Relaxed structures from a DFT study of Si in place of Hf paired with a vacancy of O at the 180° domain wall on (010) in polar orthorhombic (Pca21) HfO2

They can include metastable forms and reference structures, such as a clean host or a free molecule. Learned potentials proposed many of the starting structures, and made any amorphous part.

The defect with the wall at one place (Hf55O111Si), relaxed in r2SCAN+rVV10:
167
Lattice="5.0433 5.2312 0 -5.0433 5.2312 0 0.0001 0.0002 35.0619" pbc="T T T"
O -1.235 1.377 0.222
O -3.756 6.487 0.221
O 1.287 6.487 0.221
O -1.235 6.608 0.222
Hf 0.07 2.804 1.146
Hf -2.451 5.058 1.145
Hf 2.592 5.058 1.145
Hf 0.07 8.035 1.146
O -3.098 3.291 2.118
O 1.946 3.291 2.118
O -0.577 4.569 2.118
O -0.577 9.8 2.118
O -0.552 1.949 2.884
O -3.074 5.91 2.884
O 1.969 5.91 2.883
O -0.552 7.18 2.884
Hf 0.121 0.177 3.839
Hf 0.122 5.409 3.839
Hf -2.4 7.68 3.838
Hf 2.643 7.679 3.838
O -1.135 3.85 4.809
O -3.657 4.006 4.81
O 1.386 4.006 4.809
O -1.135 9.081 4.81
O -1.132 1.233 5.221
O -1.132 6.465 5.222
O -3.653 6.622 5.221
O 1.39 6.622 5.222
Hf 0.133 2.791 6.177
Hf -2.388 5.062 6.176
Hf 2.655 5.063 6.177
Hf 0.133 8.022 6.178
O -3.07 3.306 7.17
O 1.974 3.305 7.167
O -0.547 4.548 7.167
O -0.55 9.777 7.17
O -0.532 1.929 7.893
O -3.053 5.923 7.892
O 1.99 5.921 7.894
O -0.53 7.16 7.894
Hf -2.356 2.449 8.869
Hf -4.877 5.402 8.867
Hf 0.164 5.399 8.869
Hf -2.356 7.68 8.867
O -1.088 3.837 9.842
O -3.612 4.013 9.847
O 1.434 4.006 9.845
O -1.087 9.071 9.852
O -1.083 1.219 10.249
O -1.083 6.458 10.248
O -3.605 6.625 10.246
O 1.438 6.62 10.248
Hf 0.18 2.783 11.214
Hf -2.341 5.066 11.214
Hf 2.701 5.053 11.207
Hf 0.183 8.015 11.208
O -3.018 3.301 12.19
O 2.014 3.302 12.211
O -0.499 4.549 12.186
O -0.524 9.757 12.235
O -0.502 1.913 12.918
O -3.013 5.93 12.926
O 2.032 5.917 12.919
O -0.475 7.169 12.929
Hf -2.328 2.431 13.886
Hf -4.836 5.401 13.908
Hf 0.217 5.384 13.889
Hf -2.286 7.699 13.92
O -1.038 3.81 14.828
O -3.57 3.993 14.836
O 1.478 4.011 14.88
O -1.036 9.066 15.012
O -1.033 6.422 15.244
O -1.037 1.222 15.298
O -3.557 6.632 15.265
O 1.485 6.594 15.296
Hf -2.291 5.027 16.145
Hf 0.212 2.778 16.24
Hf 2.721 5.115 16.286
Hf 0.255 7.989 16.335
O -2.909 3.237 17.152
O 2.015 3.383 17.211
O -0.502 4.493 17.171
O -0.306 9.828 17.41
O -3.033 5.88 17.859
O -0.665 7.164 17.904
O -0.354 1.748 18.029
Si -4.502 5.504 18.59
Hf -0.02 5.427 18.904
Hf 2.669 7.552 18.893
Hf -2.484 7.743 18.939
O -3.926 4.196 19.649
O -1.303 3.885 19.773
O 1.226 4.032 19.823
O 1.166 1.339 20.048
O -1.348 9.007 19.957
O 1.237 6.675 20.091
O -1.293 6.467 20.266
O 3.708 6.595 20.424
Hf -2.592 5.079 21.141
Hf -0.034 2.811 21.189
Hf 2.568 5.071 21.161
Hf -0.015 8.062 21.168
O 1.825 3.276 22.138
O -0.717 4.568 22.131
O 1.851 8.535 22.059
O 4.38 4.575 22.183
O -3.218 5.928 22.872
O 1.832 5.93 22.877
O -0.675 7.2 22.894
O -0.652 1.994 22.966
Hf -0.022 5.425 23.839
Hf 2.506 7.685 23.839
Hf -0.018 0.208 23.884
Hf -2.54 7.692 23.854
O 1.213 3.889 24.796
O -1.31 4 24.802
O 3.733 3.999 24.81
O 1.219 9.115 24.779
O 1.251 1.385 25.25
O -1.276 6.495 25.237
O 1.244 6.616 25.233
O 3.75 6.504 25.261
Hf -0.051 2.813 26.172
Hf -2.564 5.068 26.176
Hf 2.466 5.069 26.18
Hf -0.047 8.038 26.169
O -1.911 3.302 27.146
O 3.132 3.299 27.144
O 0.606 4.577 27.143
O 0.61 9.808 27.132
O 0.605 1.963 27.911
O -1.911 5.913 27.912
O 3.127 5.909 27.919
O 0.61 7.194 27.909
Hf -0.046 0.189 28.864
Hf -0.046 5.423 28.871
Hf -2.568 7.685 28.867
Hf 2.477 7.684 28.869
O 1.226 3.867 29.829
O -1.295 4.007 29.83
O 3.749 4.006 29.83
O 1.226 9.098 29.827
O -3.821 6.477 30.25
O -1.298 1.394 30.253
O 1.223 6.479 30.253
O -1.299 6.626 30.252
Hf -0.03 2.8 31.202
Hf -2.553 5.07 31.201
Hf 2.492 5.07 31.201
Hf -0.03 8.033 31.202
O -1.882 3.3 32.169
O 3.162 3.3 32.169
O -4.402 4.569 32.169
O 0.641 4.569 32.169
O 0.656 1.96 32.938
O -1.866 5.907 32.938
O 3.178 5.907 32.939
O 0.655 7.192 32.939
Hf 0.012 0.191 33.896
Hf 0.012 5.422 33.895
Hf -2.51 7.675 33.895
Hf 2.533 7.675 33.895
O -1.207 3.873 34.833
O -3.729 3.991 34.834
O 1.315 3.991 34.833
O -1.206 9.104 34.833
